Relaxed structures from a DFT study of a vacancy of Si in Si2N2O (Cmc21)

They can include metastable forms, forms that only their symmetry keeps from distorting, and reference structures, such as a clean host or a free molecule. Many lattices were held, and may come from another functional. Learned potentials proposed many of the starting structures, and made any amorphous part.

A supercell with the defect (64 N, 32 O and 63 Si atoms, charge -4), relaxed in r2SCAN:
159
Lattice="4.4423 8.2515 -9.7118 -4.4423 -8.2515 -9.7118 -13.327 -2.7505 0" pbc="T T T"
N -1.905 -0.729 -18.689
Si -11.755 -3.583 -16.994
Si -10.49 -0.821 -16.985
Si -7.329 -0.812 -16.996
Si -1.564 -0.819 -16.992
O -13.313 -3.968 -16.772
O -8.908 -1.139 -16.752
N -6.416 -2.078 -16.259
N -2.503 -2.083 -16.257
N -1.892 0.674 -16.275
N -11.401 -2.073 -16.237
N -6.99 0.703 -16.237
Si -10.439 -4.656 -14.57
Si -7.287 -4.689 -14.585
Si -11.809 -1.929 -14.56
Si -6.021 -1.93 -14.582
Si -2.852 -1.924 -14.569
Si -10.557 0.833 -14.557
Si -7.395 0.818 -14.571
Si -1.654 0.845 -14.538
O -4.449 -1.617 -14.355
O -8.859 -4.361 -14.338
O -8.974 1.119 -14.326
O -0.029 1.102 -14.318
N -2.642 1.956 -13.98
N -10.835 -6.151 -13.809
N -2.537 -3.468 -13.826
N -11.327 -3.409 -13.805
N -6.381 -3.442 -13.817
N -1.876 -0.764 -13.846
N -10.895 -0.676 -13.799
N -6.986 -0.701 -13.833
N -6.543 2.059 -13.789
Si -3.461 2.723 -12.848
Si -1.533 4.748 -12.215
Si -10.45 -6.309 -12.136
Si -7.303 -6.318 -12.126
Si -11.754 -3.607 -12.14
Si -6.021 -3.585 -12.128
Si -2.865 -3.571 -12.139
Si -10.502 -0.843 -12.135
Si -7.339 -0.846 -12.149
Si -1.515 -0.803 -12.146
Si -6.103 1.928 -12.134
Si 1.511 4.667 -12.112
O -13.272 -4.107 -11.999
O -4.518 1.757 -11.953
O -8.879 -6.667 -11.924
O -4.443 -3.906 -11.895
O -8.919 -1.185 -11.917
O -0.009 4.332 -11.684
N -2.649 3.61 -11.543
N -15.27 -7.577 -11.383
N -11.396 -7.523 -11.375
N -10.765 -4.798 -11.371
N -6.936 -4.82 -11.364
N -11.427 -2.084 -11.361
N -6.382 -2.057 -11.407
N -2.463 -2.09 -11.394
N -1.72 0.618 -11.377
N -10.822 0.683 -11.394
N -6.986 0.66 -11.381
N -6.51 3.421 -11.352
N 1.924 6.187 -11.389
Si -2.889 3.54 -9.858
Si -1.519 0.8 -9.786
Si -16.196 -10.172 -9.712
Si -14.914 -7.407 -9.706
Si -11.75 -7.398 -9.696
Si -6.033 -7.449 -9.714
Si -10.404 -4.669 -9.692
Si -11.762 -1.942 -9.671
Si -5.976 -1.917 -9.724
Si -2.836 -1.889 -9.733
Si -10.459 0.815 -9.718
Si -7.321 0.815 -9.704
Si -6.036 3.569 -9.72
Si -1.576 6.332 -9.716
Si 1.567 6.316 -9.706
Si -7.257 -4.69 -9.629
O -4.445 -7.118 -9.499
O -8.845 -4.328 -9.47
O -4.411 -1.518 -9.521
O -8.892 1.159 -9.459
O -4.461 3.856 -9.491
O -13.335 -7.096 -9.448
O 0.002 6.636 -9.403
O 0.035 1.144 -9.294
N -15.283 -8.925 -8.953
N -6.986 -6.263 -8.996
N -6.29 -3.416 -9.002
N -2.524 -3.426 -8.961
N -10.792 -0.698 -8.962
N -6.934 -0.683 -8.966
N -6.407 2.068 -8.955
N -2.462 2.071 -9.019
N -1.988 4.805 -9.009
N 1.935 4.795 -8.967
N -11.382 -8.916 -8.947
N -10.829 -6.161 -8.92
N -11.332 -3.443 -8.918
N -1.902 -0.698 -8.925
N -6.926 4.831 -8.948
Si -2.829 1.916 -7.354
Si -2.919 -3.564 -7.286
Si -10.433 -0.822 -7.285
Si -7.27 -0.82 -7.277
Si -1.513 -0.843 -7.28
Si -5.989 1.93 -7.293
Si -1.601 4.668 -7.34
Si 1.558 4.673 -7.294
Si -10.399 -6.343 -7.242
Si -7.314 -6.289 -7.229
Si -11.671 -3.603 -7.233
Si -6.099 -3.603 -7.239
O -8.882 -6.83 -7.076
O -4.412 1.602 -7.088
O -0.023 4.356 -7.078
O -13.256 -3.918 -6.991
O -4.472 -3.862 -7.016
O -8.861 -1.095 -7.035
N -7.155 -4.738 -6.79
N -6.339 -2.014 -6.552
N -15.327 -7.575 -6.525
N -10.691 -4.81 -6.452
N -11.336 -2.069 -6.515
N -2.429 -2.091 -6.522
N -10.855 0.673 -6.532
N -6.929 0.716 -6.536
N -1.913 0.682 -6.542
N -6.349 3.447 -6.536
N -2.486 3.418 -6.549
Si -11.739 -1.921 -4.853
Si -5.953 -1.915 -4.859
Si -2.887 -1.883 -4.877
Si -10.462 0.829 -4.861
Si -7.305 0.845 -4.861
Si -1.554 0.831 -4.867
O -4.392 -1.331 -4.757
Si -10.4 -4.699 -4.726
O -8.89 1.179 -4.646
O 0.017 1.2 -4.631
N -11.426 -3.43 -4.101
N -2.594 -3.415 -4.089
N -6.109 -3.336 -4.103
N -10.798 -0.689 -4.098
N -1.886 -0.69 -4.118
N -6.923 -0.635 -4.107
N -2.483 2.064 -4.099
O -9 -4.495 -3.947
Si -11.782 -3.563 -2.425
Si -10.427 -0.826 -2.423
Si -7.271 -0.804 -2.44
Si -1.59 -0.828 -2.436
O -13.349 -3.876 -2.161
O -8.855 -1.127 -2.171
N -11.364 -2.064 -1.671
N -6.319 -1.979 -1.663
N -1.946 0.674 -1.69
